Relaxed surfaces of W3MoAl4B4 (Pmm2)

Miller indices refer to the conventional cell with roughly a = 3.1 Å, b = 3.2 Å, c = 13.9 Å. A slab's termination, or an adsorbate's site, needn't be the most stable one. Unless it was free, the lattice is the bulk crystal's, which may come from another functional.

A (001) slab (4 Al, 4 B, 1 Mo and 3 W atoms), relaxed in r2SCAN with the first 4 atoms held:
12
Lattice="3.1031 0 0 0 3.2035 0 0 0 27.2571" pbc="T T F"
W 1.552 1.602 11.414
Al 0 0 12.942
Al 1.552 1.602 14.34
W 0 0 15.867
Al 1.552 0 7.363
W 0 1.602 8.938
B 1.552 0 9.666
B 0 0 10.639
B 1.552 1.602 16.641
B 0 1.602 17.593
Mo 1.552 0 18.35
Al 0 1.602 19.883

A (001) slab (4 Al, 4 B, 1 Mo and 3 W atoms), relaxed in r2SCAN with the first 4 atoms held:
12
Lattice="3.1031 0 0 0 3.2035 0 0 0 27.2717" pbc="T T F"
Mo 1.552 0 11.405
Al 0 1.602 12.917
Al 1.552 0 14.33
W 0 1.602 15.869
Al 1.552 1.602 7.36
W 0 0 8.927
B 1.552 1.602 9.659
B 0 1.602 10.617
B 1.552 0 16.636
B 0 0 17.61
W 1.552 1.602 18.339
Al 0 0 19.914
